Relaxed structures: Pm-3m MgAg(110) on Pm-3m FeCo(110)

3 cells of MgAg(110) on 4 of FeCo(110), with [1-11] along [001]; the film is strained by −0.6% and −0.6% in the plane and +0.5% along its normal. The learned potential PET-MAD placed the film on the substrate, for up to three pairs of terminations. DFT then relaxed up to 6 Å on each side of the interface, with the rest of the substrate held and the rest of the film rigid, and the same atoms of each slab alone.

The interface (15 Ag, 24 Co, 24 Fe and 15 Mg atoms), relaxed in r2SCAN+rVV10:
78
Lattice="5.6559 0 0 0 7.9986 0 0 0 35.84" pbc="T T F"
Co 1.414 0 7.08
Co 4.242 0 7.08
Fe 0 2 7.08
Fe 2.828 2 7.08
Co 1.414 3.999 7.08
Co 4.242 3.999 7.08
Fe 0 5.999 7.08
Fe 2.828 5.999 7.08
Fe 0 0 9.079
Fe 2.828 0 9.079
Co 1.414 2 9.079
Co 4.242 2 9.079
Fe 0 3.999 9.079
Fe 2.828 3.999 9.079
Co 1.414 5.999 9.079
Co 4.242 5.999 9.079
Co 1.414 0 11.079
Co 4.242 0 11.079
Fe 0 2 11.079
Fe 2.828 2 11.079
Co 1.414 3.999 11.079
Co 4.242 3.999 11.079
Fe 0 5.999 11.079
Fe 2.828 5.999 11.079
Co 1.415 2 13.068
Co 4.241 1.999 13.069
Fe 0.001 4.001 13.072
Fe 2.829 4.001 13.072
Co 1.413 5.998 13.07
Co 4.242 5.999 13.07
Fe 2.826 7.997 13.072
Fe 5.655 7.997 13.072
Co 1.408 0.005 15.065
Co 4.235 0.005 15.067
Fe 0 2 15.07
Fe 2.829 2.001 15.077
Co 1.42 3.995 15.067
Co 4.249 3.998 15.065
Fe 0.001 6.001 15.084
Fe 2.828 6 15.081
Co 1.409 1.995 16.997
Co 4.247 2.004 16.998
Co 1.412 6.003 16.988
Co 4.244 5.995 16.987
Fe 2.793 0 17.085
Fe 5.631 0.009 17.084
Fe 0.024 3.99 17.084
Fe 2.863 3.999 17.085
Ag 0 2.002 19.332
Mg 2.828 2.001 19.306
Ag 1.611 4.555 19.385
Mg 4.466 4.702 19.387
Mg 1.19 7.3 19.387
Ag 4.046 7.447 19.385
Ag 0.001 6.001 21.642
Ag 1.932 0.695 21.705
Mg 4.76 0.681 21.73
Mg 0.899 3.322 21.73
Ag 3.727 3.307 21.704
Mg 2.829 6.001 21.699
Ag 0.001 2.001 24.067
Mg 2.829 2.001 24.067
Ag 1.886 4.668 24.067
Mg 4.714 4.668 24.067
Mg 0.944 7.334 24.067
Ag 3.771 7.334 24.067
Mg 4.715 0.669 26.336
Mg 0.944 3.335 26.336
Mg 2.829 6.001 26.336
Ag 1.886 0.668 26.429
Ag 3.771 3.335 26.429
Ag 0 6.001 26.429
Ag 0 2.004 28.562
Ag 1.885 4.67 28.562
Ag 3.77 7.336 28.562
Mg 2.826 2.005 28.805
Mg 4.711 4.671 28.805
Mg 0.94 7.337 28.805

The strained slab of Pm-3m MgAg(110) alone (15 Ag and 15 Mg atoms), relaxed in r2SCAN+rVV10:
30
Lattice="5.6559 0 0 0 7.9986 0 0 0 23.04" pbc="T T F"
Mg 2.828 2.001 6.712
Mg 4.713 4.668 6.712
Mg 0.942 7.334 6.712
Ag 5.655 2.001 6.968
Ag 1.885 4.668 6.968
Ag 3.77 7.334 6.968
Ag 1.886 0.667 9.142
Ag 3.771 3.333 9.142
Ag 0.001 6 9.142
Mg 4.714 0.667 9.205
Mg 0.944 3.333 9.205
Mg 2.829 6 9.205
Ag 0.001 2 11.522
Mg 2.829 2 11.522
Ag 1.887 4.666 11.522
Mg 4.715 4.666 11.522
Mg 0.944 7.332 11.522
Ag 3.772 7.332 11.522
Mg 4.715 0.667 13.791
Mg 0.945 3.333 13.791
Mg 2.83 6 13.791
Ag 1.886 0.667 13.884
Ag 3.771 3.333 13.884
Ag 0.001 5.999 13.884
Ag 0 2.002 16.017
Ag 1.885 4.668 16.017
Ag 3.771 7.334 16.017
Mg 2.826 2.003 16.259
Mg 4.711 4.669 16.259
Mg 0.941 7.335 16.259
